Relaxed surfaces of SbVO5 (P212121)

Miller indices refer to the conventional cell with roughly a = 11.6 Å, b = 5.3 Å, c = 6.8 Å. A slab's termination, or an adsorbate's site, needn't be the most stable one. Unless it was free, the lattice is the bulk crystal's, which may come from another functional.

A (100) slab (40 O, 8 Sb and 8 V atoms), relaxed in r2SCAN+rVV10+U with the first 32 atoms held:
56
Lattice="5.3314 6.7755 0 -5.3314 6.7755 0 0 0 27.3384" pbc="T T F"
O -3.019 5.375 9.221
O 2.312 5.375 9.221
O -0.354 4.788 9.793
O -0.354 11.564 9.793
Sb 1.356 4.029 10.17
Sb 1.356 10.804 10.17
O -1.342 7.243 10.493
O 3.989 7.243 10.493
O -2.356 3.023 10.72
O -2.356 9.798 10.72
O 0.368 2.582 11.126
O 0.368 9.358 11.126
V -1.212 1.94 11.33
V -1.212 8.715 11.33
O -3.824 5.057 11.852
O 1.508 5.057 11.852
O -1.508 8.445 12.985
O 3.824 8.445 12.985
V -4.119 5.327 13.508
V 1.212 5.327 13.508
O -0.368 5.97 13.711
O -0.368 12.745 13.711
O -2.975 6.41 14.117
O 2.356 6.41 14.117
O 1.342 3.856 14.344
O 1.342 10.631 14.344
Sb -1.356 7.416 14.668
Sb 3.975 7.416 14.668
O 0.354 1.401 15.044
O 0.354 8.176 15.044
O -2.312 8.763 15.616
O 3.019 8.763 15.616
O 1.208 1.784 6.141
O 1.206 8.562 6.14
V -3.899 8.15 7.639
V 1.431 8.151 7.637
O -2.269 7.407 7.736
O 3.059 7.404 7.733
O -5.059 6.885 8.097
O 0.271 6.887 8.099
O 1.297 2.828 8.62
O 1.298 9.604 8.619
Sb -1.317 6.2 8.9
Sb 4.015 6.2 8.898
Sb 1.317 2.812 15.939
Sb 1.316 9.588 15.939
O -1.293 6.214 16.217
O 4.038 6.216 16.218
O -0.271 10.272 16.743
O -0.267 3.495 16.75
O -3.057 4.02 17.099
O 2.272 4.02 17.1
V -1.429 4.763 17.201
V -1.43 11.538 17.199
O -1.211 5.177 18.698
O -1.205 11.947 18.697

A (100) slab with H2O added as an adsorbate (2 H, 41 O, 8 Sb and 8 V atoms), relaxed in r2SCAN+rVV10+U with the first 16 atoms held:
59
Lattice="5.3314 6.7755 0 -5.3314 6.7755 0 0 0 27.3384" pbc="T T F"
O 1.208 1.784 6.141
O 1.206 8.562 6.14
V -3.899 8.15 7.639
V 1.431 8.151 7.637
O -2.269 7.407 7.736
O 3.059 7.404 7.733
O -5.059 6.885 8.097
O 0.271 6.887 8.099
O 1.297 2.828 8.62
O 1.298 9.604 8.619
Sb -1.317 6.2 8.9
Sb 4.015 6.2 8.898
O -3.019 5.375 9.221
O 2.312 5.375 9.221
O -0.354 4.788 9.793
O -0.354 11.564 9.793
Sb 1.356 10.771 10.15
Sb 1.361 3.987 10.173
O -1.295 7.316 10.519
O 4.014 7.335 10.475
O -2.37 3.091 10.86
O -2.363 9.805 10.9
O 0.337 2.663 11.28
O 0.34 9.446 11.266
V -1.229 1.981 11.424
V -1.196 8.735 11.47
O -3.853 5.228 11.717
O 1.519 5.127 11.794
O 3.739 8.351 13.023
O -1.414 8.39 13.145
V -4.098 5.333 13.385
V 1.289 5.229 13.483
O -0.331 12.689 13.708
O -0.314 5.819 13.783
O 1.468 10.498 13.982
O -2.951 6.352 14.087
O 1.516 3.707 14.182
O 2.409 6.294 14.157
Sb -1.296 7.226 14.739
Sb 3.993 7.344 14.742
O 0.344 1.448 14.906
O 0.39 7.965 15.297
O 2.927 8.637 15.691
Sb 1.284 9.606 15.687
O -2.42 8.571 15.765
Sb 1.128 2.849 15.975
O -0.419 10.441 16.023
O -0.503 3.877 16.061
O 4.207 6.385 16.409
O -1.513 6.368 16.463
H -2.398 8.143 16.646
O 2.209 4.241 16.773
O 2.072 10.798 16.962
V -1.436 11.51 16.986
V -1.599 4.715 17.104
H 0.375 1.179 17.601
O 1.021 1.899 17.652
O -1.025 11.453 18.501
O -1.136 4.708 18.602

A (100) slab with H2O added as an adsorbate (2 H, 41 O, 8 Sb and 8 V atoms), relaxed in r2SCAN+rVV10+U with the first 16 atoms held:
59
Lattice="5.3314 6.7755 0 -5.3314 6.7755 0 0 0 27.3384" pbc="T T F"
O 1.208 1.784 6.141
O 1.206 8.562 6.14
V -3.899 8.15 7.639
V 1.431 8.151 7.637
O -2.269 7.407 7.736
O 3.059 7.404 7.733
O -5.059 6.885 8.097
O 0.271 6.887 8.099
O 1.297 2.828 8.62
O 1.298 9.604 8.619
Sb -1.317 6.2 8.9
Sb 4.015 6.2 8.898
O -3.019 5.375 9.221
O 2.312 5.375 9.221
O -0.354 4.788 9.793
O -0.354 11.564 9.793
Sb 1.357 3.992 10.155
Sb 1.362 10.766 10.169
O -1.314 7.335 10.483
O 4.016 7.341 10.492
O -2.382 9.85 10.898
O -2.387 3.06 10.951
O 0.329 2.681 11.273
O 0.327 9.449 11.276
V -1.222 8.747 11.442
V -1.209 1.961 11.478
O -3.873 5.22 11.743
O 1.495 5.22 11.735
O -1.515 8.332 13.062
O 3.926 8.314 13.12
V -4.08 5.26 13.427
V 1.248 5.269 13.406
O -0.332 5.826 13.739
O -0.315 12.629 13.808
O 1.459 3.636 13.957
O 1.535 10.438 13.975
O -2.929 6.27 14.141
O 2.401 6.236 14.159
Sb -1.332 7.262 14.745
Sb 3.992 7.25 14.83
O 0.402 8.027 15.012
O 0.4 1.173 15.296
Sb 1.326 2.779 15.679
O -2.371 8.56 15.721
O 2.94 8.572 15.727
Sb 1.298 9.549 15.724
O -0.413 10.526 15.791
O -0.334 3.651 16.123
O -1.178 6.313 16.44
O 3.997 6.238 16.499
O -3.155 4.166 16.728
O 2.212 4.007 16.859
V -1.409 11.324 16.939
V -1.457 4.661 17.008
H 0.129 8.02 17.596
O 0.723 8.787 17.682
H 0.233 9.504 18.165
O -0.777 10.999 18.378
O -1.142 4.646 18.55

A (100) slab with H2O added as an adsorbate (2 H, 41 O, 8 Sb and 8 V atoms), relaxed in r2SCAN+rVV10+U with the first 16 atoms held:
59
Lattice="5.3314 6.7755 0 -5.3314 6.7755 0 0 0 27.3384" pbc="T T F"
O 1.208 1.784 6.141
O 1.206 8.562 6.14
V -3.899 8.15 7.639
V 1.431 8.151 7.637
O -2.269 7.407 7.736
O 3.059 7.404 7.733
O -5.059 6.885 8.097
O 0.271 6.887 8.099
O 1.297 2.828 8.62
O 1.298 9.604 8.619
Sb -1.317 6.2 8.9
Sb 4.015 6.2 8.898
O -3.019 5.375 9.221
O 2.312 5.375 9.221
O -0.354 4.788 9.793
O -0.354 11.564 9.793
Sb 1.356 10.769 10.149
Sb 1.363 3.99 10.176
O -1.313 7.332 10.505
O 4.012 7.338 10.471
O -2.372 3.092 10.874
O -2.376 9.83 10.948
O 0.336 2.665 11.278
O 0.341 9.448 11.261
V -1.225 1.98 11.421
V -1.196 8.736 11.479
O -3.861 5.221 11.721
O 1.454 5.17 11.791
O 3.772 8.33 13.023
O -1.354 8.352 13.137
V -4.106 5.303 13.389
V 1.231 5.276 13.477
O -0.355 12.638 13.723
O -0.345 5.858 13.842
O 1.491 10.467 13.982
O 1.447 3.729 14.146
O -2.976 6.339 14.07
O 2.382 6.294 14.176
Sb 3.995 7.308 14.726
Sb -1.369 7.262 14.825
O 0.368 1.368 14.936
O 0.351 7.933 15.428
O 2.943 8.623 15.64
O -2.385 8.597 15.733
Sb 1.289 9.567 15.681
Sb 1.291 2.766 15.864
O -0.379 10.507 15.97
O -0.357 3.634 16.351
O -1.549 6.184 16.428
O 4.192 6.386 16.441
O 2.255 4.107 16.878
O 2.098 10.682 17.014
V -1.401 11.479 16.995
V -1.564 4.59 17.162
H 0.258 0.828 17.404
O 0.968 1.472 17.624
H -3.555 7.728 17.767
O -0.915 11.418 18.49
O -1.252 4.753 18.695

A (100) slab (40 O, 8 Sb and 8 V atoms), relaxed in r2SCAN+rVV10+U with the first 16 atoms held:
56
Lattice="5.3314 6.7755 0 -5.3314 6.7755 0 0 0 27.3384" pbc="T T F"
O 1.208 1.784 6.141
O 1.206 8.562 6.14
V -3.899 8.15 7.639
V 1.431 8.151 7.637
O -2.269 7.407 7.736
O 3.059 7.404 7.733
O -5.059 6.885 8.097
O 0.271 6.887 8.099
O 1.297 2.828 8.62
O 1.298 9.604 8.619
Sb -1.317 6.2 8.9
Sb 4.015 6.2 8.898
O -3.019 5.375 9.221
O 2.312 5.375 9.221
O -0.354 4.788 9.793
O -0.354 11.564 9.793
Sb 1.365 3.987 10.16
Sb 1.356 10.765 10.153
O -1.313 7.308 10.539
O 4.006 7.349 10.465
O -2.378 3.094 10.912
O -2.357 9.814 10.872
O 0.35 2.665 11.266
O 0.335 9.435 11.259
V -1.211 1.981 11.428
V -1.209 8.742 11.482
O -3.909 5.221 11.712
O 1.534 5.127 11.785
O 3.86 8.313 13.035
O -1.444 8.522 13.177
V -4.126 5.344 13.382
V 1.173 5.343 13.428
O -0.344 6.103 13.553
O -0.378 12.646 13.749
O -3 6.444 13.961
O 1.51 10.541 14.022
O 1.132 3.797 14.201
O 2.346 6.301 14.155
Sb -1.4 7.307 14.778
Sb 3.968 7.299 14.765
O 0.369 1.277 15.103
O 0.311 7.958 15.442
O 2.941 8.712 15.536
Sb 1.264 9.594 15.697
Sb 1.253 2.786 15.852
O -2.463 8.499 15.866
O -1.376 5.836 16.038
O -0.4 10.527 15.962
O 3.991 6.36 16.445
O 2.218 4.106 16.848
O -0.289 3.294 16.874
V -1.438 11.471 17.012
O 2.093 10.646 17.071
V -1.548 4.517 17.177
O -0.977 11.411 18.511
O -1.394 5.061 18.637

A (100) slab with NH3 added as an adsorbate (3 H, 1 N, 40 O, 8 Sb and 8 V atoms), relaxed in r2SCAN+rVV10+U with the first 16 atoms held:
60
Lattice="5.3314 6.7755 0 -5.3314 6.7755 0 0 0 27.3384" pbc="T T F"
O 1.208 1.784 6.141
O 1.206 8.562 6.14
V -3.899 8.15 7.639
V 1.431 8.151 7.637
O -2.269 7.407 7.736
O 3.059 7.404 7.733
O -5.059 6.885 8.097
O 0.271 6.887 8.099
O 1.297 2.828 8.62
O 1.298 9.604 8.619
Sb -1.317 6.2 8.9
Sb 4.015 6.2 8.898
O -3.019 5.375 9.221
O 2.312 5.375 9.221
O -0.354 4.788 9.793
O -0.354 11.564 9.793
Sb 1.357 10.769 10.149
Sb 1.364 3.99 10.176
O -1.319 7.332 10.504
O 3.998 7.332 10.478
O -2.367 3.095 10.876
O -2.372 9.836 10.951
O 0.339 2.649 11.261
O 0.35 9.442 11.254
V -1.223 1.979 11.421
V -1.191 8.739 11.473
O -3.875 5.212 11.729
O 1.426 5.15 11.803
O 3.8 8.35 13.034
O -1.33 8.36 13.132
V -4.114 5.32 13.398
V 1.214 5.276 13.49
O -0.364 12.647 13.739
O -0.356 5.865 13.865
O -2.982 6.374 14.045
O 1.489 10.499 14.028
O 2.361 6.327 14.143
O 1.433 3.743 14.193
Sb 3.977 7.318 14.733
Sb -1.377 7.282 14.824
O 0.36 1.338 15.004
O 0.341 7.943 15.462
O 2.944 8.654 15.637
O -2.376 8.644 15.693
Sb 1.282 9.578 15.715
Sb 1.274 2.757 15.907
O -0.379 10.518 16.033
O -0.382 3.672 16.349
O -1.605 6.202 16.424
O 4.083 6.371 16.434
O 2.236 4.094 16.947
V -1.431 11.487 17.032
O 2.101 10.668 17.073
V -1.578 4.616 17.173
H 0.24 0.898 17.594
N 1.023 1.545 17.728
H -3.459 7.769 17.845
O -0.952 11.486 18.538
H 0.872 2.109 18.562
O -1.219 4.781 18.704

A (100) slab with NH3 added as an adsorbate (3 H, 1 N, 40 O, 8 Sb and 8 V atoms), relaxed in r2SCAN+rVV10+U with the first 16 atoms held:
60
Lattice="5.3314 6.7755 0 -5.3314 6.7755 0 0 0 27.3384" pbc="T T F"
O 1.208 1.784 6.141
O 1.206 8.562 6.14
V -3.899 8.15 7.639
V 1.431 8.151 7.637
O -2.269 7.407 7.736
O 3.059 7.404 7.733
O -5.059 6.885 8.097
O 0.271 6.887 8.099
O 1.297 2.828 8.62
O 1.298 9.604 8.619
Sb -1.317 6.2 8.9
Sb 4.015 6.2 8.898
O -3.019 5.375 9.221
O 2.312 5.375 9.221
O -0.354 4.788 9.793
O -0.354 11.564 9.793
Sb 1.356 3.993 10.152
Sb 1.362 10.766 10.173
O -1.314 7.333 10.48
O 4.019 7.341 10.494
O -2.377 9.855 10.878
O -2.383 3.058 10.955
O 0.334 2.681 11.272
O 0.33 9.445 11.277
V -1.225 8.751 11.429
V -1.203 1.961 11.48
O 1.502 5.217 11.733
O -3.881 5.202 11.761
O -1.548 8.339 13.041
O 3.946 8.317 13.126
V -4.082 5.261 13.449
V 1.245 5.275 13.401
O -0.336 5.836 13.718
O -0.32 12.619 13.84
O 1.459 3.645 13.963
O 1.525 10.458 14.035
O -2.931 6.281 14.149
O 2.393 6.251 14.15
Sb -1.327 7.281 14.722
Sb 3.989 7.252 14.833
O 0.394 8.075 14.943
O 0.394 1.161 15.344
Sb 1.323 2.778 15.679
O -2.368 8.573 15.701
O 2.944 8.573 15.736
Sb 1.295 9.543 15.777
O -0.399 10.515 15.932
O -0.341 3.66 16.097
O -1.148 6.334 16.418
O 3.927 6.246 16.505
O -3.114 4.168 16.762
O 2.183 3.975 16.909
V -1.429 4.687 16.999
V -1.451 11.346 17.01
H 0.18 7.87 17.592
N 0.82 8.657 17.729
H 1.668 8.319 18.177
H 0.375 9.363 18.323
O -1.082 4.669 18.54
O -0.899 11.157 18.492

A (100) slab (40 O, 8 Sb and 8 V atoms), relaxed in r2SCAN+rVV10+U with the first 16 atoms held:
56
Lattice="5.3314 6.7755 0 -5.3314 6.7755 0 0 0 27.3384" pbc="T T F"
O 1.208 1.784 6.141
O 1.206 8.562 6.14
V -3.899 8.15 7.639
V 1.431 8.151 7.637
O -2.269 7.407 7.736
O 3.059 7.404 7.733
O -5.059 6.885 8.097
O 0.271 6.887 8.099
O 1.297 2.828 8.62
O 1.298 9.604 8.619
Sb -1.317 6.2 8.9
Sb 4.015 6.2 8.898
O -3.019 5.375 9.221
O 2.312 5.375 9.221
O -0.354 4.788 9.793
O -0.354 11.564 9.793
Sb 1.362 3.99 10.16
Sb 1.361 10.765 10.159
O -1.338 7.332 10.501
O 3.995 7.335 10.495
O -2.381 3.081 10.946
O -2.38 9.854 10.947
O 0.341 2.657 11.246
O 0.34 9.43 11.244
V -1.206 1.97 11.459
V -1.206 8.744 11.463
O -3.923 5.202 11.741
O 1.413 5.199 11.745
O -1.358 8.374 13.117
O 3.968 8.364 13.108
V -4.144 5.323 13.414
V 1.186 5.32 13.418
O -0.387 5.877 13.794
O -0.387 12.648 13.795
O -3.012 6.404 14.012
O 2.321 6.391 14.026
O 1.441 3.739 14.073
O 1.457 10.52 14.068
Sb -1.398 7.284 14.808
Sb 3.938 7.284 14.806
O 0.332 1.184 15.371
O 0.326 7.954 15.39
O 2.904 8.651 15.632
O -2.427 8.645 15.652
Sb 1.251 2.807 15.761
Sb 1.248 9.582 15.752
O -0.413 10.473 16.135
O -0.41 3.677 16.181
O -1.569 6.196 16.383
O 3.778 6.219 16.397
O 2.121 3.913 17.059
V -1.561 4.605 17.12
O 2.108 10.67 17.07
V -1.546 11.389 17.107
O -1.119 4.733 18.619
O -1.086 11.491 18.602
